Relaxed structures from a DFT study of SiCl2F adsorbed on Ni-terminated δ-Ni2Si(100) (axes b < a < c)

They can include metastable forms and reference structures, such as a clean host or a free molecule. Learned potentials proposed many of the starting structures, and made any amorphous part.

A slab (Cl2FNi48Si25), relaxed in rev-vdW-DF2 with the first 32 atoms held:
76
Lattice="10.2355 0 0 -0.551 10.2207 0 0 0 22.5" pbc="T T F"
Ni 0.311 1.679 6
Ni 7.85 4.234 6
Ni 5.154 6.789 6
Ni 2.457 9.344 6
Ni 4.737 0.949 6.646
Ni 2.041 3.504 6.646
Ni 9.58 6.059 6.646
Ni 6.883 8.614 6.646
Si 9.008 0.055 6.872
Si 6.311 2.61 6.872
Si 3.615 5.165 6.872
Si 0.918 7.72 6.872
Si 2.542 1.332 7.232
Si -0.155 3.887 7.232
Si 7.384 6.443 7.232
Si 4.687 8.998 7.232
Ni 8.507 2.226 7.459
Ni 5.81 4.782 7.459
Ni 3.114 7.337 7.459
Ni 0.417 9.892 7.459
Ni 6.777 0.401 8.104
Ni 4.081 2.956 8.104
Ni 1.384 5.511 8.104
Ni 8.923 8.067 8.104
Ni 0.762 2.154 8.508
Ni 8.3 4.709 8.508
Ni 5.604 7.264 8.508
Ni 2.907 9.819 8.508
Ni 9.268 0.329 9.154
Ni 6.571 2.884 9.154
Ni 3.874 5.439 9.154
Ni 1.178 7.994 9.154
Si 4.997 1.222 9.339
Si 2.303 3.771 9.331
Si 9.839 6.333 9.338
Si 7.136 8.891 9.331
Si 8.733 2.467 9.784
Si 6.038 5.02 9.784
Si 3.344 7.577 9.777
Si 0.644 10.135 9.777
Ni 2.779 1.579 9.925
Ni 0.079 4.144 9.916
Ni 7.627 6.69 9.916
Ni 4.921 9.248 9.925
Ni 7.195 0.851 10.539
Ni 4.508 3.398 10.539
Ni 1.818 5.929 10.58
Ni 9.317 8.523 10.58
Ni 0.352 1.724 11.036
Ni 7.877 4.262 11.049
Ni 5.197 6.833 11.036
Ni 2.506 9.396 11.041
Ni 4.728 0.939 11.569
Ni 2.024 3.492 11.569
Ni 9.548 6.026 11.597
Ni 6.872 8.597 11.569
Si 0.917 7.719 11.951
Ni 8.483 2.195 12.234
Si -0.154 3.827 12.208
Ni 5.78 4.757 12.234
Si 3.551 5.087 12.216
Si 7.324 6.44 12.208
Ni 3.119 7.31 12.216
Ni 0.39 9.895 12.216
Si 8.382 10.207 12.216
Si 2.539 1.326 12.258
Si 6.253 2.548 12.285
Si 4.681 8.994 12.258
Ni 6.742 0.371 12.899
Ni 4.053 2.919 12.899
Ni 1.295 5.52 12.98
Ni 8.936 7.978 12.98
Si 9.686 6.171 14.171
F 8.693 5.124 14.879
Cl 1.314 5.752 15.275
Cl 9.169 8.01 15.275

A slab (Cl2FNi48Si25), relaxed in rev-vdW-DF2 with the first 32 atoms held:
76
Lattice="10.2355 0 0 -0.551 10.2207 0 0 0 22.5" pbc="T T F"
Ni 0.311 1.679 6
Ni 7.85 4.234 6
Ni 5.154 6.789 6
Ni 2.457 9.344 6
Ni 4.737 0.949 6.646
Ni 2.041 3.504 6.646
Ni 9.58 6.059 6.646
Ni 6.883 8.614 6.646
Si 9.008 0.055 6.872
Si 6.311 2.61 6.872
Si 3.615 5.165 6.872
Si 0.918 7.72 6.872
Si 2.542 1.332 7.232
Si -0.155 3.887 7.232
Si 7.384 6.443 7.232
Si 4.687 8.998 7.232
Ni 8.507 2.226 7.459
Ni 5.81 4.782 7.459
Ni 3.114 7.337 7.459
Ni 0.417 9.892 7.459
Ni 6.777 0.401 8.104
Ni 4.081 2.956 8.104
Ni 1.384 5.511 8.104
Ni 8.923 8.067 8.104
Ni 0.762 2.154 8.508
Ni 8.3 4.709 8.508
Ni 5.604 7.264 8.508
Ni 2.907 9.819 8.508
Ni 9.268 0.329 9.154
Ni 6.571 2.884 9.154
Ni 3.874 5.439 9.154
Ni 1.178 7.994 9.154
Si 5.002 1.217 9.323
Si 2.295 3.783 9.325
Si 9.831 6.338 9.357
Si 7.147 8.88 9.357
Si 8.744 2.463 9.784
Si 6.043 5.027 9.766
Si 3.337 7.585 9.785
Si 0.647 10.135 9.79
Ni 2.79 1.594 9.904
Ni 0.076 4.138 9.928
Ni 4.925 9.241 9.929
Ni 7.614 6.685 9.952
Ni 7.216 0.819 10.531
Ni 1.778 5.971 10.531
Ni 9.344 8.511 10.543
Ni 4.527 3.431 10.611
Ni 0.376 1.724 11.046
Ni 7.85 4.254 11.032
Ni 5.173 6.787 11.034
Ni 2.496 9.408 11.046
Ni 4.713 0.942 11.552
Ni 2.038 3.483 11.556
Ni 9.539 6.016 11.59
Ni 6.841 8.571 11.59
Si 6.271 2.543 12.126
Si 3.552 5.122 12.145
Si 2.538 1.328 12.232
Ni 8.506 2.179 12.203
Ni 3.066 7.332 12.203
Ni 0.391 9.867 12.228
Si -0.166 3.865 12.259
Si 7.351 6.408 12.298
Si 0.826 7.644 12.283
Si 4.663 8.985 12.261
Si 8.384 10.179 12.282
Ni 5.785 4.752 12.384
Ni 6.733 0.379 12.878
Ni 1.363 5.469 12.88
Ni 8.876 8.017 12.905
Ni 4.053 2.921 13.003
Si 5.681 4.589 14.565
Cl 4.232 3.121 15.299
F 5.171 5.893 15.359
Cl 7.411 3.995 15.547

A slab (Cl2FNi48Si25), relaxed in rev-vdW-DF2 with the first 32 atoms held:
76
Lattice="10.2355 0 0 -0.551 10.2207 0 0 0 22.5" pbc="T T F"
Ni 0.311 1.679 6
Ni 7.85 4.234 6
Ni 5.154 6.789 6
Ni 2.457 9.344 6
Ni 4.737 0.949 6.646
Ni 2.041 3.504 6.646
Ni 9.58 6.059 6.646
Ni 6.883 8.614 6.646
Si 9.008 0.055 6.872
Si 6.311 2.61 6.872
Si 3.615 5.165 6.872
Si 0.918 7.72 6.872
Si 2.542 1.332 7.232
Si -0.155 3.887 7.232
Si 7.384 6.443 7.232
Si 4.687 8.998 7.232
Ni 8.507 2.226 7.459
Ni 5.81 4.782 7.459
Ni 3.114 7.337 7.459
Ni 0.417 9.892 7.459
Ni 6.777 0.401 8.104
Ni 4.081 2.956 8.104
Ni 1.384 5.511 8.104
Ni 8.923 8.067 8.104
Ni 0.762 2.154 8.508
Ni 8.3 4.709 8.508
Ni 5.604 7.264 8.508
Ni 2.907 9.819 8.508
Ni 9.268 0.329 9.154
Ni 6.571 2.884 9.154
Ni 3.874 5.439 9.154
Ni 1.178 7.994 9.154
Si 4.985 1.233 9.313
Si 7.139 8.871 9.289
Si 2.292 3.784 9.358
Si 9.844 6.318 9.368
Si 8.749 2.484 9.737
Si 6.048 5.019 9.8
Si 3.346 7.58 9.785
Si 0.662 10.134 9.773
Ni 2.774 1.591 9.929
Ni 7.616 6.672 9.942
Ni 4.933 9.266 9.884
Ni 0.077 4.138 9.97
Ni 4.484 3.425 10.536
Ni 1.809 5.957 10.541
Ni 9.38 8.449 10.541
Ni 7.191 0.923 10.6
Ni 0.314 1.73 11.027
Ni 5.188 6.846 11.048
Ni 2.535 9.402 11.037
Ni 7.898 4.147 11.106
Ni 4.745 0.955 11.544
Ni 6.846 8.607 11.516
Ni 2.018 3.479 11.593
Ni 9.509 6.032 11.622
Si 8.983 0.005 11.825
Si 6.288 2.571 12.202
Ni 5.79 4.79 12.216
Ni 3.075 7.321 12.227
Si 0.831 7.627 12.222
Si 4.663 8.99 12.195
Ni 0.443 9.881 12.171
Si 2.558 1.335 12.264
Si -0.187 3.845 12.319
Si 3.543 5.104 12.279
Si 7.37 6.484 12.295
Ni 8.531 2.111 12.514
Ni 4.083 2.934 12.888
Ni 1.337 5.47 12.895
Ni 6.737 0.34 12.977
Ni 8.888 8.173 12.953
Si 8.534 1.085 14.501
Cl 9.114 9.436 14.919
Cl 6.625 0.369 15.291
F 9.056 1.951 15.752

A slab (Cl2FNi48Si25), relaxed in rev-vdW-DF2 with the first 32 atoms held:
76
Lattice="10.2355 0 0 -0.551 10.2207 0 0 0 22.5" pbc="T T F"
Ni 0.311 1.679 6
Ni 7.85 4.234 6
Ni 5.154 6.789 6
Ni 2.457 9.344 6
Ni 4.737 0.949 6.646
Ni 2.041 3.504 6.646
Ni 9.58 6.059 6.646
Ni 6.883 8.614 6.646
Si 9.008 0.055 6.872
Si 6.311 2.61 6.872
Si 3.615 5.165 6.872
Si 0.918 7.72 6.872
Si 2.542 1.332 7.232
Si -0.155 3.887 7.232
Si 7.384 6.443 7.232
Si 4.687 8.998 7.232
Ni 8.507 2.226 7.459
Ni 5.81 4.782 7.459
Ni 3.114 7.337 7.459
Ni 0.417 9.892 7.459
Ni 6.777 0.401 8.104
Ni 4.081 2.956 8.104
Ni 1.384 5.511 8.104
Ni 8.923 8.067 8.104
Ni 0.762 2.154 8.508
Ni 8.3 4.709 8.508
Ni 5.604 7.264 8.508
Ni 2.907 9.819 8.508
Ni 9.268 0.329 9.154
Ni 6.571 2.884 9.154
Ni 3.874 5.439 9.154
Ni 1.178 7.994 9.154
Si 4.988 1.217 9.295
Si 7.151 8.884 9.335
Si 2.292 3.785 9.353
Si 9.846 6.331 9.364
Si 6.052 5.05 9.731
Si 8.744 2.478 9.764
Si 3.354 7.569 9.801
Si 0.65 10.137 9.79
Ni 2.778 1.595 9.921
Ni 7.624 6.696 9.931
Ni 4.933 9.244 9.906
Ni 0.076 4.134 9.95
Ni 1.799 5.958 10.541
Ni 9.353 8.492 10.53
Ni 7.258 0.836 10.593
Ni 4.51 3.515 10.577
Ni 7.819 4.258 11.01
Ni 2.493 9.366 11.049
Ni 0.288 1.705 11.055
Ni 5.199 6.72 11.104
Ni 4.703 0.896 11.511
Ni 2.01 3.462 11.585
Ni 9.533 6.005 11.595
Ni 6.837 8.603 11.569
Si 6.237 2.556 11.897
Si 2.507 1.291 12.245
Si 7.353 6.433 12.246
Ni 3.086 7.296 12.231
Si 4.666 8.97 12.231
Ni 0.387 9.841 12.212
Si 8.386 10.21 12.211
Si -0.182 3.85 12.293
Si 3.562 5.077 12.26
Si 0.842 7.622 12.29
Ni 8.453 2.227 12.377
Ni 5.823 4.724 12.558
Ni 4.059 2.854 12.863
Ni 1.351 5.452 12.896
Ni 8.874 8.036 12.879
Ni 6.693 0.403 12.976
Si 7.839 2.461 14.448
Cl 6.529 4.174 14.829
Cl 6.619 0.857 15.269
F 8.894 2.639 15.648

A slab (Cl2FNi48Si25), relaxed in rev-vdW-DF2 with the first 32 atoms held:
76
Lattice="10.2355 0 0 -0.551 10.2207 0 0 0 22.5" pbc="T T F"
Ni 0.311 1.679 6
Ni 7.85 4.234 6
Ni 5.154 6.789 6
Ni 2.457 9.344 6
Ni 4.737 0.949 6.646
Ni 2.041 3.504 6.646
Ni 9.58 6.059 6.646
Ni 6.883 8.614 6.646
Si 9.008 0.055 6.872
Si 6.311 2.61 6.872
Si 3.615 5.165 6.872
Si 0.918 7.72 6.872
Si 2.542 1.332 7.232
Si -0.155 3.887 7.232
Si 7.384 6.443 7.232
Si 4.687 8.998 7.232
Ni 8.507 2.226 7.459
Ni 5.81 4.782 7.459
Ni 3.114 7.337 7.459
Ni 0.417 9.892 7.459
Ni 6.777 0.401 8.104
Ni 4.081 2.956 8.104
Ni 1.384 5.511 8.104
Ni 8.923 8.067 8.104
Ni 0.762 2.154 8.508
Ni 8.3 4.709 8.508
Ni 5.604 7.264 8.508
Ni 2.907 9.819 8.508
Ni 9.268 0.329 9.154
Ni 6.571 2.884 9.154
Ni 3.874 5.439 9.154
Ni 1.178 7.994 9.154
Si 2.307 3.773 9.349
Si 9.835 6.325 9.285
Si 7.136 8.892 9.327
Si 4.998 1.226 9.36
Si 0.663 10.153 9.716
Si 8.742 2.453 9.807
Si 6.042 5.025 9.792
Si 3.335 7.576 9.79
Ni 2.779 1.584 9.939
Ni 0.078 4.117 9.909
Ni 7.627 6.704 9.922
Ni 4.913 9.243 9.93
Ni 7.178 0.849 10.537
Ni 4.498 3.395 10.538
Ni 1.808 5.904 10.567
Ni 9.373 8.597 10.582
Ni 5.194 6.833 11.042
Ni 0.36 1.576 11.108
Ni 7.877 4.26 11.062
Ni 2.402 9.396 11.053
Ni 9.543 6.021 11.484
Ni 6.879 8.589 11.547
Ni 4.705 0.901 11.59
Ni 1.981 3.477 11.584
Si 0.838 7.674 11.998
Ni 8.483 2.181 12.22
Si -0.183 3.867 12.234
Ni 5.762 4.749 12.216
Ni 3.084 7.322 12.184
Si 8.428 10.186 12.243
Si 2.513 1.312 12.261
Si 6.239 2.527 12.285
Si 3.515 5.088 12.271
Si 7.353 6.411 12.261
Si 4.679 8.969 12.26
Ni 0.445 9.85 12.672
Ni 6.76 0.341 12.893
Ni 4.033 2.916 12.885
Ni 8.886 7.982 12.903
Ni 1.306 5.53 12.959
Si 9.791 7.853 14.866
Cl 0.942 9.527 15.051
Cl 0.896 6.123 15.157
F 9.092 7.872 16.314
